Relaxed structures: Pnnm PtGe2(010) on I4mm Pb2ZrTiO6(110) [perovskite (100)]

2 cells of PtGe2(010) on 1 of Pb2ZrTiO6(110), with [001] along [1-11]; the film is strained by +1.0% and −2.6% in the plane and +0.7% along its normal. The learned potential PET-MAD placed the film on the substrate, for up to three pairs of terminations. DFT then relaxed up to 6 Å on each side of the interface, with the rest of the substrate held and the rest of the film rigid, and the same atoms of each slab alone.

The interface (16 Ge, 30 O, 10 Pb, 8 Pt, 5 Ti and 5 Zr atoms), relaxed in r2SCAN+rVV10:
74
Lattice="5.7721 0 0 -0.1768 5.7694 0 0 0 44.8" pbc="T T F"
Pb 1.295 1.424 6.913
O 4.802 1.561 6.884
O 1.714 3.699 7.013
Pb 4.099 3.858 6.983
Ti 1.473 4.09 8.835
O -0.028 5.157 8.774
O 2.815 5.531 8.802
Zr 4.496 1.129 8.878
O 3.434 2.858 8.934
O 0.628 2.261 8.979
O 1.745 3.916 10.846
Pb 4.185 4.093 10.939
O 4.719 1.111 10.967
Pb 1.432 1.33 10.992
Ti 4.495 1.239 12.925
O 0.276 2.449 12.925
O 3.178 2.515 12.925
Zr 1.508 4.136 12.925
O 3.156 5.418 12.925
O 0.105 5.496 12.925
O 4.691 1.049 14.875
Pb 1.448 1.395 14.934
Pb 4.246 4.279 14.934
O 1.716 3.934 14.993
Zr 4.482 1.251 16.943
O 0.358 2.534 16.943
O 3.08 2.611 16.943
Ti 1.52 4.124 16.943
O 3.074 5.334 16.943
O 0.204 5.4 16.943
O 1.716 3.934 18.893
O 4.691 1.049 19.011
Pb 1.448 1.395 18.952
Pb 4.246 4.279 18.952
O 0.291 2.454 20.841
O 3.211 2.567 20.895
Zr 1.512 4.128 20.947
Ti 4.487 1.257 20.991
O 3.125 5.481 21.033
O 0.101 5.505 21.094
Pb 1.449 1.279 22.877
O 4.711 1.429 22.974
O 1.678 3.736 22.988
Pb 4.274 4.044 22.989
O 0.14 5.487 24.542
O 2.936 5.511 24.507
Ti 1.485 4.298 24.8
Zr 4.515 1.081 25.044
O 3.156 2.726 25.141
O 0.289 2.707 25.207
Ge 3.259 3.157 26.981
Ge 0.161 3.121 27.079
Pt 1.706 4.919 27.569
Pt 4.576 5.198 27.629
Ge 3.21 1.17 28.434
Ge 0.487 1.143 28.477
Ge 1.756 4.096 29.997
Ge 4.659 4.101 29.995
Pt 0.363 2.139 30.779
Pt 3.242 2.166 30.755
Ge 1.845 0.235 31.567
Ge 4.712 0.229 31.561
Ge 0.307 3.136 33.059
Ge 3.193 3.136 33.059
Pt 1.719 5.045 33.88
Pt 4.605 5.045 33.88
Ge 0.424 1.222 34.645
Ge 3.31 1.222 34.645
Ge 1.757 4.106 36.245
Ge 4.643 4.106 36.245
Pt 0.335 2.14 36.914
Pt 3.221 2.14 36.914
Ge 1.781 0.264 37.87
Ge 4.667 0.264 37.87

The strained slab of Pnnm PtGe2(010) alone (16 Ge and 8 Pt atoms), relaxed in r2SCAN+rVV10:
24
Lattice="5.7721 0 0 -0.1768 5.7694 0 0 0 25.6" pbc="T T F"
Ge 0.26 3.228 7.349
Ge 3.146 3.228 7.349
Pt 1.694 5.068 8.249
Pt 4.58 5.068 8.249
Ge 0.396 1.271 8.889
Ge 3.282 1.272 8.889
Ge 1.751 4.103 10.484
Ge 4.637 4.103 10.484
Pt 0.332 2.181 11.243
Pt 3.219 2.181 11.243
Ge 1.81 0.264 12.046
Ge 4.696 0.264 12.046
Ge 0.281 3.165 13.548
Ge 3.167 3.165 13.548
Pt 1.693 5.075 14.369
Pt 4.579 5.075 14.369
Ge 0.398 1.251 15.134
Ge 3.284 1.251 15.134
Ge 1.732 4.135 16.734
Ge 4.617 4.135 16.734
Pt 0.309 2.169 17.402
Pt 3.195 2.169 17.402
Ge 1.755 0.293 18.359
Ge 4.641 0.293 18.359

The interface (16 Ge, 30 O, 10 Pb, 8 Pt, 5 Ti and 5 Zr atoms), relaxed in r2SCAN+rVV10:
74
Lattice="5.7721 0 0 -0.1768 5.7694 0 0 0 44.8" pbc="T T F"
O 0.216 2.483 6.766
Zr 1.514 4.131 6.849
O 0.097 5.491 6.83
O 3.113 5.479 6.774
Ti 4.5 1.241 6.949
O 3.178 2.519 6.852
Pb 1.519 1.359 8.642
Pb 4.305 4.229 8.617
O 4.66 1.079 8.744
O 1.671 3.965 8.797
Zr 4.483 1.246 10.825
O 0.354 2.541 10.815
O 3.076 2.59 10.777
Ti 1.515 4.126 10.817
O 3.079 5.32 10.811
O 0.221 5.396 10.8
O 1.716 3.934 12.742
Pb 1.448 1.395 12.801
Pb 4.246 4.279 12.801
O 4.691 1.049 12.86
Ti 4.495 1.239 14.81
O 0.276 2.449 14.81
O 3.178 2.515 14.81
Zr 1.508 4.136 14.81
O 3.156 5.418 14.81
O 0.105 5.496 14.81
O 4.691 1.049 16.76
Pb 1.448 1.395 16.819
Pb 4.246 4.279 16.819
O 1.716 3.934 16.878
Zr 4.482 1.251 18.828
O 0.358 2.534 18.828
O 3.08 2.611 18.828
Ti 1.52 4.124 18.828
O 3.074 5.334 18.828
O 0.204 5.4 18.828
Pb 1.434 1.35 20.794
O 1.74 3.992 20.783
Pb 4.28 4.305 20.831
O 4.671 0.969 20.885
O 0.259 2.47 22.689
O 3.12 2.493 22.83
Zr 1.567 4.088 22.839
O 0.192 5.498 22.817
Ti 4.479 1.271 22.87
O 3.161 5.41 22.957
Pb 1.412 1.28 24.538
O 4.845 1.089 24.698
O 1.47 3.791 25.027
Pb 4.43 4.568 24.997
Ge 1.677 3.79 26.883
Ge 1.744 0.773 27.423
Pt 3.526 2.371 27.795
Pt 3.564 5.169 27.765
Ge 5.507 3.774 28.459
Ge 5.427 0.956 28.642
Ge 2.594 2.377 30.116
Ge 2.499 5.294 30.083
Pt 0.665 3.799 30.811
Pt 0.648 0.917 30.924
Ge 4.513 2.378 31.672
Ge 4.412 5.178 31.661
Ge 1.677 0.89 33.166
Ge 1.588 3.774 33.166
Pt 3.542 2.36 33.987
Pt 3.454 5.245 33.987
Ge 5.532 0.948 34.752
Ge 5.443 3.833 34.752
Ge 2.602 2.369 36.351
Ge 2.513 5.254 36.351
Pt 0.681 0.887 37.02
Pt 0.592 3.772 37.02
Ge 4.533 2.275 37.977
Ge 4.445 5.16 37.977
